Relaxed surfaces of La6UO12 (R-3)

Miller indices refer to the conventional cell with roughly a = 10.5 Å, c = 10.0 Å. A slab's termination, or an adsorbate's site, needn't be the most stable one. Unless it was free, the lattice is the bulk crystal's, which may come from another functional.

A (21-31) slab (24 La, 48 O and 4 U atoms), relaxed in r2SCAN:
76
Lattice="6.9062 0 0 -3.1284 14.138 0 0 0 27.7481" pbc="T T F"
O 3.642 2.035 8.08
O 0.187 0.201 8.194
O 0.339 12.038 8.193
O 0.116 3.985 8.374
O 4.246 9.979 8.576
O -0.151 8.473 8.673
La 1.561 14.112 8.685
La 1.64 10.383 8.932
La 1.45 2.042 8.976
La 4.837 3.692 9.106
La 1.086 5.877 9.121
U 4.851 8.16 9.088
La -1.885 12.498 9.061
O 2.871 7.774 9.382
O 5.442 6.269 9.497
O 2.65 4.273 9.748
O 2.654 12.277 9.828
O 2.564 0.135 9.998
O 5.581 1.691 10.313
O 4.944 8.461 11.177
O 1.348 10.097 11.177
O 1.137 6.054 11.385
O -1.901 12.052 11.459
O 0.994 2.413 11.737
O 5.194 4.054 11.696
La 2.415 8.105 12.014
La 2.67 4.227 12.151
La 2.707 11.991 12.181
U 5.897 2.118 12.285
La -1.016 6.427 12.334
La -0.948 14.13 12.305
La -0.727 10.298 12.467
O 6.548 0.199 12.805
O 3.859 1.865 12.808
O 0.53 12.305 13.025
O 3.604 6.344 13.057
O 0.362 8.253 13.238
O 3.514 9.875 13.421
O 6.127 2.504 14.327
O 2.373 4.126 14.51
O 2.205 0.074 14.724
O -0.869 6.035 14.691
O -1.124 10.514 14.94
O 3.093 12.18 14.943
La 3.462 2.081 15.281
La 3.751 5.952 15.414
La 0.555 12.388 15.443
U 3.744 10.261 15.463
La 0.028 0.388 15.567
La 0.065 8.152 15.597
La 0.32 4.274 15.734
O 1.741 9.966 16.011
O 4.447 8.326 16.052
O 4.636 0.327 16.289
O 1.598 6.325 16.363
O 1.387 2.282 16.571
O 4.697 3.918 16.571
O 4.06 10.688 17.435
O 0.171 12.245 17.75
O 0.081 0.102 17.92
O 0.085 8.106 18
O 4.2 6.11 18.251
O -0.136 4.605 18.366
La 1.649 6.502 18.627
La 4.804 8.687 18.642
U 4.79 4.219 18.66
La 1.492 14.019 18.687
La 1.095 1.997 18.816
La 1.285 10.337 18.772
O 2.886 3.906 19.075
La -1.955 12.405 19.063
O 5.396 2.4 19.172
O 2.619 8.394 19.374
O 2.396 0.341 19.555
O 2.548 12.178 19.554
O -0.907 10.344 19.668

A (0001) slab (24 La, 48 O and 4 U atoms), relaxed in r2SCAN:
76
Lattice="10.4783 0 0 5.2392 9.0745 0 0 0 27.7633" pbc="T T F"
O 8.659 0.434 8.002
O 1.285 1.359 8.002
O 5.773 7.282 8.002
O 9.165 4.402 8.338
O 12.561 5.736 8.338
O 9.708 8.011 8.338
La 11.353 3.756 8.729
La 8.054 6.439 8.729
La 12.027 7.955 8.729
U 0 0 8.891
La 3.629 1.022 9.138
La 7.778 2.632 9.138
La 4.31 5.42 9.138
O 6.05 1.035 9.545
O 3.11 3.317 9.545
O 6.557 4.722 9.545
O 9.934 1.755 10.006
O 14.47 7.725 10.006
O 7.031 8.668 10.006
O 11.088 4.321 11.157
O 8.677 6.385 11.157
O 11.67 7.442 11.157
O 3.869 1.262 11.502
O 7.451 2.72 11.502
O 4.398 5.093 11.502
La 6.12 0.749 11.994
La 2.828 3.4 11.994
La 6.77 4.926 11.994
U 10.478 6.05 12.209
La 9.638 2.305 12.422
La 14.141 7.195 12.422
La 7.655 8.649 12.422
O 8.295 0.343 12.907
O 1.388 1.72 12.907
O 6.034 7.012 12.907
O 9.298 4.709 13.292
O 12.23 5.698 13.292
O 9.908 7.742 13.292
O 5.81 1.332 14.471
O 3.488 3.377 14.471
O 6.42 4.365 14.471
O 9.683 2.062 14.857
O 14.329 7.355 14.857
O 7.423 8.732 14.857
La 8.062 0.425 15.342
La 1.576 1.88 15.342
La 6.079 6.77 15.342
U 5.239 3.025 15.555
La 8.948 4.149 15.77
La 12.89 5.675 15.77
La 9.597 8.326 15.77
O 11.32 3.982 16.262
O 8.267 6.355 16.262
O 11.848 7.812 16.262
O 4.047 1.632 16.607
O 7.041 2.689 16.607
O 4.629 4.753 16.607
O 8.686 0.406 17.758
O 1.248 1.349 17.758
O 5.783 7.319 17.758
O 9.16 4.352 18.219
O 12.607 5.757 18.219
O 9.667 8.04 18.219
La 11.408 3.654 18.626
La 7.939 6.443 18.626
La 12.088 8.052 18.626
U 0 0 18.872
La 3.69 1.12 19.034
La 7.663 2.636 19.034
La 4.364 5.319 19.034
O 6.009 1.064 19.425
O 3.156 3.339 19.425
O 6.552 4.672 19.425
O 9.944 1.792 19.762
O 14.432 7.716 19.762
O 7.058 8.641 19.762

A (11-20) slab (12 La, 24 O and 2 U atoms), relaxed in r2SCAN:
38
Lattice="6.9062 0 0 -2.0856 8.7543 0 0 0 25.7302" pbc="T T F"
La 3.361 5.39 8.007
O 2.359 3.279 8.101
La 0.211 3.828 8.922
O 1.437 5.877 8.875
O 4.381 7.331 8.906
O 6.214 1.612 9.168
O 4.767 4.217 9.297
La 3.752 1.884 9.417
O 1.989 0.221 9.87
U 4.816 8.711 10.307
O 2.754 8.689 10.897
O 0.156 4.489 11.081
La 1.101 6.842 11.062
O 3.455 2.692 11.522
O -1.332 7.159 11.569
La 4.772 4.807 11.811
O 0.174 1.08 12.095
O 2.596 5.39 12.407
La 1.348 3.272 12.693
La 4.515 1.105 13.037
O 1.181 7.741 13.323
O 5.69 3.297 13.635
La -0.994 8.325 13.919
O 2.409 1.685 14.208
O 5.11 5.972 14.162
O 3.622 8.643 14.65
La 2.677 6.29 14.668
O 1.023 4.443 14.833
U -1.038 4.421 15.423
O 3.874 4.156 15.86
La 2.111 2.493 16.313
O 1.096 0.16 16.433
O -0.35 2.765 16.562
La 5.652 0.549 16.808
O -0.603 5.8 16.824
O 2.341 7.255 16.855
O 3.504 1.098 17.629
La 0.417 7.741 17.723

A (10-10) slab (24 La, 48 O and 4 U atoms), relaxed in r2SCAN:
76
Lattice="9.9938 0 0 0 10.4783 0 0 0 27.4147" pbc="T T F"
O 0.786 4.016 7.91
O 7.313 1.54 8.042
La 9.513 1.538 8.046
O 4.24 9.849 8.233
O 9.036 9.788 8.211
La 6.636 9.754 8.564
La 3.606 7.748 8.83
O 1.164 6.817 8.854
O 5.927 7.572 8.907
U 0.03 5.179 9.217
O 4.151 3.016 9.557
O 8.859 3.52 9.623
La 3.204 0.879 9.789
La 6.419 2.792 9.765
O 0.692 0.901 9.891
La 0.133 8.903 10.106
O 8.965 6.426 10.43
O 2.562 9.091 10.424
O 5.589 0.578 10.543
O 4.033 6.641 10.886
O 7.706 9.293 10.886
O 1.044 4.602 10.987
La 6.447 6.835 11.058
O 5.969 4.492 11.276
La 3.514 4.351 11.382
La 0.213 2.397 11.795
O 7.712 1.787 11.851
O 2.625 2.126 11.852
U 6.667 10.468 12.263
O 0.596 8.341 12.428
La 3.068 8.081 12.545
O 5.566 8.731 12.575
La 9.814 6.123 12.931
O 7.403 6.089 13.174
La 6.875 3.724 13.364
O 9.31 3.868 13.489
O 2.257 5.863 13.463
O 5.627 1.202 13.594
O 4.367 4.037 13.821
O 0.684 1.371 13.926
O 7.737 9.854 13.952
La 3.119 1.516 14.051
O 2.591 9.629 14.24
La 0.179 9.595 14.483
O 4.428 6.987 14.839
La 6.926 7.636 14.87
O 9.397 7.376 14.987
U 3.326 5.25 15.152
La 9.781 2.842 15.619
O 7.369 3.113 15.562
O 2.281 3.453 15.564
La 6.48 0.889 16.032
O 4.024 0.747 16.139
O 8.95 0.637 16.428
La 3.546 8.883 16.357
O 2.287 6.424 16.529
O 5.961 9.077 16.528
O 4.405 4.661 16.872
O 7.431 6.627 16.991
O 1.029 9.291 16.985
La 9.861 6.815 17.309
O 9.302 4.338 17.524
La 3.575 2.447 17.65
La 6.79 4.36 17.625
O 1.134 1.719 17.791
O 5.842 2.223 17.857
U 9.964 0.06 18.198
O 4.066 8.146 18.508
La 6.388 7.969 18.585
O 8.83 8.901 18.561
La 3.358 5.963 18.851
O 0.958 5.93 19.204
O 5.753 5.869 19.182
La 0.481 3.701 19.368
O 2.681 3.699 19.373
O 9.208 1.223 19.505

A (01-11) slab (30 La, 60 O and 5 U atoms), relaxed in r2SCAN:
95
Lattice="10.4783 0 0 -5.2392 13.499 0 0 0 28.2173" pbc="T T F"
La 2.709 2.234 7.967
O 6.602 0.37 8.196
O -1.357 9.538 8.447
O 3.412 0.104 8.704
O 0.875 1.594 9.036
La 8.877 1.194 9.1
O 4.734 2.386 9.14
O 2.372 4 9.197
La 0.692 9.755 9.209
U 5.3 0.392 9.661
O 2.857 10.101 9.948
La -2.676 9.17 10.137
O 4.551 12.952 10.123
O 1.191 7.579 10.31
O 0.52 11.898 10.298
La 4.415 4.436 10.4
La -3.624 13.216 10.432
O 9.19 2.864 10.499
O 7.059 0.867 10.754
La 0.873 3.375 10.996
O -1.823 7.028 11.005
O 6.491 4.44 11.256
La 3.582 8.384 11.255
O -0.554 9.39 11.35
O 4.072 0.333 11.355
O -3.063 11.156 11.416
La 2.828 11.975 11.407
O 5.982 8.525 11.522
U -0.009 7.382 11.937
O 3.049 3.625 12.044
O 4.341 6.225 11.965
O 1.226 1.169 12.277
La 7.682 2.774 12.319
O 0.552 5.377 12.448
La 6.767 6.416 12.497
La -0.846 11.571 12.534
O 3.857 10.183 12.707
O 1.758 7.915 12.954
O 8.735 0.313 13.177
O 1.378 11.524 13.326
La 3.671 1.777 13.421
La 6.124 10.186 13.357
La 2.8 5.479 13.633
O -1.134 7.272 13.669
O -0.647 2.777 13.794
O 6.06 2.027 13.881
O 7.444 4.683 13.975
U 0 0.866 14.109
O -2.205 10.548 14.243
O -0.821 13.203 14.337
O -4.592 12.453 14.424
O 6.373 7.959 14.548
La 2.439 9.752 14.584
La 1.569 13.454 14.796
O 3.861 3.707 14.891
La -0.885 5.044 14.86
O 1.743 1.419 15.041
O 3.481 7.316 15.263
O 1.382 5.047 15.511
La 6.085 3.659 15.683
La -1.528 8.814 15.72
O 4.687 9.854 15.769
O 9.252 0.563 15.941
La -2.443 12.457 15.898
O 2.19 11.606 16.173
U 5.249 7.848 16.281
O 0.898 9.005 16.253
O -0.742 6.705 16.696
La 2.411 3.256 16.81
O 8.302 4.075 16.802
O 6.407 1.398 16.862
O 5.793 5.841 16.867
La 1.657 6.847 16.962
O -1.251 10.79 16.961
O 7.062 8.203 17.212
La 4.366 11.855 17.221
O 3.419 0.864 17.464
O -3.951 12.367 17.718
La 8.863 2.015 17.785
La 0.824 10.795 17.817
O 4.72 3.332 17.919
O 4.048 7.652 17.907
O 0.688 2.279 18.094
La 7.915 6.061 18.081
O 2.382 5.13 18.269
U 5.179 1.339 18.556
La 4.547 5.475 19.009
O 2.867 11.23 19.02
La 1.601 0.538 19.117
O 0.505 12.845 19.077
O 9.603 0.138 19.181
O 7.066 1.628 19.513
O 6.596 5.692 19.77
O 3.876 1.361 20.022
La 2.53 12.997 20.25

A (41-50) slab (36 La, 72 O and 6 U atoms), relaxed in r2SCAN:
114
Lattice="9.9938 0 0 -3.3313 16.0059 0 0 0 28.0521" pbc="T T F"
O 0.757 13.819 7.837
O 7.307 4.245 7.995
La 2.879 13.553 8.161
O 7.405 7.233 8.328
O 4.096 1.743 8.707
La 6.275 1.99 8.675
La -0.388 11.858 8.731
O 7.262 11.76 8.84
O 2.748 15.563 9.036
U 6.606 5.673 9.125
O -2.357 15.699 9.275
O 2.077 11.737 9.405
La -0.036 15.591 9.387
La 6.898 9.536 9.472
O -0.811 9.864 9.688
O 0.856 3.532 9.85
O 5.533 4.073 9.878
La 3.11 3.331 10.148
O 4.43 10.054 10.135
O 5.522 7.078 10.182
O 4.279 13.208 10.185
La 6.832 13.717 10.218
O -0.719 13.462 10.321
La -0.101 1.51 10.548
O 7.329 1.613 10.622
O 0.882 7.388 10.753
La 3.111 7.653 10.774
O 7.706 5.474 10.958
U 3.324 11.435 11.087
O 2.714 5.315 11.25
La 0.217 5.262 11.335
O 2.211 1.403 11.367
La 3.486 15.291 11.423
O 5.854 15.48 11.617
O 7.267 9.34 11.7
La -0.194 9.137 11.812
O 2.278 9.77 11.838
O 1.021 15.705 11.848
La 6.892 3.455 12.194
O 2.296 12.878 12.166
O 9.293 3.166 12.279
O 4.394 2.794 12.356
O -2.645 13.104 12.477
La 6.466 7.26 12.592
La -0.199 13.327 12.644
O 3.994 7.3 12.851
O 4.405 11.246 12.885
U 3.344 1.109 13.085
O -0.712 11.023 13.225
O -1.136 7.192 13.266
La 3.496 4.961 13.501
La 6.86 10.998 13.46
O 5.948 5.179 13.581
O 3.964 15.094 13.732
O -1.08 15.459 13.712
O 1.011 5.419 13.841
La 6.43 14.821 13.847
O 2.32 2.584 14.211
La 3.564 9.187 14.205
O 1.08 8.549 14.34
O 6.03 8.915 14.32
O 7.377 2.824 14.471
La -0.164 3.042 14.551
La 3.134 13.011 14.592
O 4.467 0.811 14.787
O 0.712 12.986 14.827
U -0.012 6.894 14.967
O 9.331 0.703 15.201
O 5.589 12.763 15.167
La 0.199 10.682 15.408
La 6.86 0.743 15.46
O 2.645 10.905 15.575
O -1.062 5.209 15.696
O 4.032 4.836 15.773
La 6.433 4.548 15.858
O -2.296 11.131 15.886
O -1.021 8.304 16.204
O -2.278 14.239 16.214
La 0.194 14.872 16.24
O 4.14 8.529 16.435
O 2.727 14.668 16.352
La 6.507 8.718 16.629
La 3.115 2.741 16.717
O 1.12 6.6 16.685
O 0.617 2.688 16.802
U 6.67 12.574 16.965
O 5.619 2.529 17.094
La 0.22 0.35 17.278
O 2.45 0.615 17.299
O 5.996 6.39 17.431
La 3.433 6.493 17.504
O 0.719 10.546 17.731
La 3.161 10.291 17.834
O 7.804 0.925 17.871
La 0.221 4.672 17.904
O 5.715 10.801 17.868
O 5.564 13.955 17.918
O 7.792 3.93 18.175
O 2.476 4.471 18.202
O 0.811 14.145 18.364
O -2.077 12.272 18.648
La 3.096 14.473 18.581
La 0.036 8.418 18.665
O 2.357 8.309 18.777
U 6.719 2.33 18.928
O 7.246 8.446 19.016
O 2.732 12.249 19.213
O -0.765 6.26 19.345
La 0.388 12.151 19.321
La 7.05 6.013 19.377
O 5.92 0.77 19.724
La 7.114 10.456 19.891
O 6.018 3.758 20.057
O -0.757 10.19 20.216

A (23-52) slab (36 La, 72 O and 6 U atoms), relaxed in r2SCAN:
114
Lattice="12.5495 0 0 6.0961 13.1343 0 0 0 27.4813" pbc="T T F"
La 7.243 0.096 7.937
O 11.33 11.83 8.135
O 13.11 5.218 8.204
O 10.516 8.446 8.571
O 14.144 11.4 8.628
O 5.205 1.231 8.807
La 15.037 6.541 8.776
La 12.432 9.674 8.834
O 4.177 8.549 9.029
U 9.882 12.979 9.021
O 8.59 11.517 9.092
O 11.968 1.574 9.211
La 11.136 6.117 9.198
O 9.478 4.402 9.308
La 13.582 3.272 9.374
O 2.949 4.535 9.481
O 8.097 0.893 9.746
O 2.29 1.005 9.75
O 13.241 7.652 9.694
La 8.576 8.911 9.814
La 6.183 12.665 10.064
O 6.628 7.478 10.197
La 10.082 2.39 10.397
O 5.792 4.089 10.656
La 7.762 5.283 10.689
O 6.306 10.213 10.709
O 9.556 6.96 10.799
U 4.918 8.553 10.83
O 11.966 4.408 10.857
O 3.466 6.963 11.031
O 12.856 10.263 10.987
O 10.527 12.881 10.997
La 6.285 1.897 11.141
La 14.731 11.836 11.065
O 16.68 13.071 11.173
La 3.793 4.575 11.653
O 15.828 9.695 11.681
O 8.259 3.075 11.797
O 9.264 9.593 11.862
O 1.588 3.1 11.955
La 13.841 8.182 11.984
O 6.812 12.847 12.216
La 2.761 0.927 12.53
La 11.175 10.973 12.51
O 13.09 13.03 12.624
O 4.586 2.444 12.655
O 11.172 2.623 12.829
U 12.555 4.187 12.849
O 13.88 5.787 12.795
O 5.559 8.471 12.829
O 8.05 5.795 13.049
La 7.37 10.537 13.026
La 9.803 7.44 13.101
O 11.785 8.701 13.211
La 11.198 0.209 13.531
O 9.266 11.911 13.594
O 10.968 5.258 13.711
O 15.279 11.818 13.77
O 4.431 5.165 13.887
La 8.952 3.733 13.95
O 14.462 8.375 14.27
La 16.444 9.636 14.381
O 5.647 11.281 14.432
La 6.328 6.539 14.456
U 13.691 12.889 14.632
O 8.979 1.318 14.653
O 8.138 8.605 14.652
O 12.367 11.289 14.686
O 3.016 1.498 14.826
O 13.157 4.046 14.857
La 4.84 3.015 14.952
La 15.072 6.103 14.971
O 6.885 4.229 15.265
O 6.013 0.841 15.526
La 12.406 8.894 15.497
O 4.433 7.483 15.619
O 11.892 0.867 15.684
O 10.419 7.381 15.8
La 9.904 12.501 15.828
La 1.316 2.045 16.341
O 9.566 4.005 16.309
La 11.516 5.24 16.416
O 3.17 4.195 16.484
O 13.391 6.813 16.494
O 10.231 10.113 16.451
O 14.281 12.668 16.624
U 8.779 8.523 16.651
O 16.691 10.116 16.682
O 7.391 6.863 16.772
La 5.935 11.793 16.793
O 7.906 12.987 16.826
La 10.068 1.552 17.084
O 7.069 9.598 17.285
La 7.514 4.411 17.418
O 5.311 2.937 17.732
O 12.054 3.049 17.735
La 5.122 8.164 17.667
O 13.006 9.424 17.788
O 10.748 12.541 18
La 6.569 0.67 18.107
O 16.769 12.674 18.173
O 8.183 2.367 18.27
La 15.111 10.959 18.284
O 5.107 5.559 18.39
U 3.815 4.097 18.46
O 9.52 8.527 18.453
La 13.814 7.402 18.648
O 2.396 2.711 18.675
La 11.21 10.535 18.706
O 12.103 5.676 18.854
O 15.731 8.63 18.91
O 14.916 5.246 19.347
O 13.137 11.858 19.278
La 12.907 3.845 19.544

A (01-12) slab (18 La, 36 O and 3 U atoms), relaxed in r2SCAN:
57
Lattice="6.9062 0 0 0 10.4783 0 0 0 29.7753" pbc="T T F"
O 1.039 1.319 7.973
La 0.954 9.741 8.719
O 5.423 9.28 9.049
La 0.144 2.649 9.423
O 4.734 1.841 9.578
O 0.971 7.608 9.58
La 5.816 6.833 10.239
O 2.694 9.927 10.424
U 4.756 10.471 10.535
O 6.849 0.509 10.64
O 6.027 4.461 10.575
O 3.611 5.912 10.614
La 3.817 3.678 11.011
O 1.558 3.026 11.334
La 2.346 7.615 11.489
O 4.915 8.697 11.669
O 4.121 1.154 12.142
O 0.219 6.599 12.199
La 1.629 0.82 12.48
La 0.105 4.348 12.838
O 1.348 9.082 13.214
O 4.544 3.986 13.288
O 0.153 2.178 13.832
O 3.587 6.962 13.808
La 6.159 8.057 13.827
La 4.872 1.565 14.542
O 2.591 0.808 14.743
O 1.782 4.65 14.702
U 3.778 5.239 14.888
O 4.965 9.67 15.033
O 5.774 5.828 15.074
La 2.684 8.914 15.233
La 1.396 2.421 15.948
O 0.497 8.3 15.943
O 3.968 3.516 15.968
O 3.012 6.492 16.487
O 6.207 1.397 16.561
La 0.544 6.131 16.937
La 5.927 9.658 17.295
O 0.43 3.879 17.576
O 3.435 9.325 17.633
O 2.641 1.782 18.107
La 5.209 2.863 18.286
O 5.998 7.453 18.441
La 3.739 6.8 18.764
O 0.706 9.969 19.136
U 2.8 0.007 19.24
O 3.945 4.567 19.161
O 1.528 6.017 19.2
O 4.862 0.551 19.351
La 1.74 3.645 19.536
O 6.584 2.871 20.195
O 2.822 8.637 20.197
La 0.505 7.83 20.352
O 2.133 1.199 20.726
La 6.601 0.737 21.057
O 6.516 9.159 21.802

A (02-21) slab (18 La, 36 O and 3 U atoms), relaxed in r2SCAN:
57
Lattice="8.9993 0 0 -2.8991 8.5196 0 0 0 28.5215" pbc="T T F"
La 7.035 4.611 8.048
O 3.45 2.35 8.704
O -0.102 3.709 8.711
O 6.279 2.66 9.126
O -1.173 6.311 9.224
O 5.096 5.054 9.297
La 0.136 8.462 9.304
La 8.365 1.579 9.66
U 4.474 3.201 10.154
O 1.507 7.019 10.182
O 4.46 8.241 10.416
O 1.214 0.281 10.589
La 0.648 4.963 10.682
O 4.103 1.296 11.047
La 6.068 6.634 10.987
O 2.755 3.789 11.312
O -0.121 2.801 11.504
O 5.495 3.936 11.791
La 2.722 8.004 11.954
La 1.873 1.691 12.47
O -0.992 5.739 12.495
O 4.702 6.842 12.882
O 1.715 5.961 13.197
La 7.369 3.087 13.325
La 3.874 4.739 13.627
O 0.351 8.381 13.555
O 6.332 0.923 13.689
O 0.137 1.593 14.151
U 0 6.444 14.261
O 2.763 2.775 14.371
O 5.566 3.445 14.833
La 5.125 8.149 14.894
O -0.351 4.507 14.966
La 4.53 1.281 15.197
O -1.715 6.927 15.324
O 4.298 6.046 15.639
O 0.992 7.148 16.027
La 1.026 2.677 16.052
La 6.278 4.883 16.568
O 6.404 0.432 16.731
O 3.02 1.567 17.017
O 0.144 0.579 17.209
O 7.795 3.072 17.475
La 2.932 6.254 17.535
La -0.648 7.924 17.84
O 1.685 4.087 17.932
O 4.54 4.646 18.105
O -1.507 5.868 18.339
U 7.424 1.167 18.368
La 3.533 2.788 18.861
La -0.136 4.426 19.218
O 3.903 7.834 19.225
O 1.173 6.576 19.298
O 5.62 1.708 19.396
O 3.001 0.659 19.811
O -0.551 2.018 19.817
La 1.964 8.277 20.473

A (4-3-11) slab (30 La, 60 O and 5 U atoms), relaxed in r2SCAN:
95
Lattice="8.9993 0 0 -1.2986 14.4217 0 0 0 28.4099" pbc="T T F"
La 3 7.269 8.102
O 5.117 3.203 8.197
O 7.061 5.46 8.289
O 1.275 8.673 8.673
O 1.463 5.902 8.89
La -0.841 12.819 8.917
O 6.681 14.381 9.143
La 3.464 1.805 9.241
La -0.412 7.091 9.45
O 4.075 8.797 9.38
U 5.855 4.526 9.517
O 4.211 5.977 9.586
O 0.52 14.34 9.708
O 1.677 2.866 9.813
La 2.42 10.141 10.136
O 6.628 11.794 10.367
La 4.935 13.503 10.454
O 0.333 11.478 10.608
O 4.422 3.531 10.699
O 7.462 8.989 10.652
La -0.027 1.679 10.776
O 7.159 3.279 10.85
O 6.625 6.012 10.819
O 4.393 0.536 10.94
La 2.26 4.907 10.879
O 3.334 12.026 11.323
La 4.99 7.751 11.415
O 0.492 6.525 11.523
U 7.668 10.597 11.784
La 1.376 13.434 11.856
O 7.219 0.41 11.956
O 3.015 9.197 12.1
La 5.529 2.156 12.434
O 3.283 6.339 12.474
O 0.672 3.575 12.695
La 7.793 5.254 12.75
O 1.254 0.81 12.822
O 5.967 9.87 12.787
O -0.966 12.226 12.98
La 1.559 7.797 13.31
O -0.265 9.577 13.293
O 3.38 3.038 13.4
O 5.934 6.794 13.547
La 3.871 10.931 13.61
O 6.241 3.881 13.878
O 2.114 12.664 13.943
La 6.653 14.094 14.108
U 1.601 2.453 14.205
La 4.249 5.233 14.302
O 5.959 1.024 14.532
O -0.212 6.663 14.467
La 7.031 8.396 14.8
O 4.968 12.533 14.863
O 8.82 1.867 15.01
O 2.167 9.75 15.117
La 0.343 11.53 15.1
O 2.868 7.101 15.43
O 1.947 4.095 15.588
O 4.935 9.456 15.623
O 2.529 1.33 15.715
La 3.109 14.073 15.66
O 7.618 12.987 15.936
La 6.671 2.749 15.976
O 7.886 10.13 16.31
O 4.981 4.495 16.454
La 0.526 5.893 16.553
U 3.234 8.73 16.626
O 1.41 12.802 16.887
La 5.912 11.576 16.995
O 7.567 7.301 17.087
O 7.807 4.37 17.47
La -0.358 14.42 17.531
O 5.041 1.626 17.56
La 3.228 3.226 17.634
O 4.277 13.315 17.591
O 7.778 1.374 17.711
O 1.569 7.849 17.802
O 3.439 10.337 17.758
La 5.967 5.824 17.956
O 4.274 7.532 18.043
La -0.518 9.186 18.274
O 1.524 2.039 18.597
O 1.383 4.987 18.702
O 6.691 13.35 18.824
U 6.345 0.379 18.893
O 6.827 10.53 19.03
La 2.314 12.236 18.96
La -0.263 3.101 19.168
O 4.22 4.946 19.267
La 2.743 6.508 19.493
O 0.439 13.425 19.52
O 0.627 10.654 19.737
O 3.841 13.867 20.121
O 7.083 1.703 20.213
La 7.902 12.058 20.308
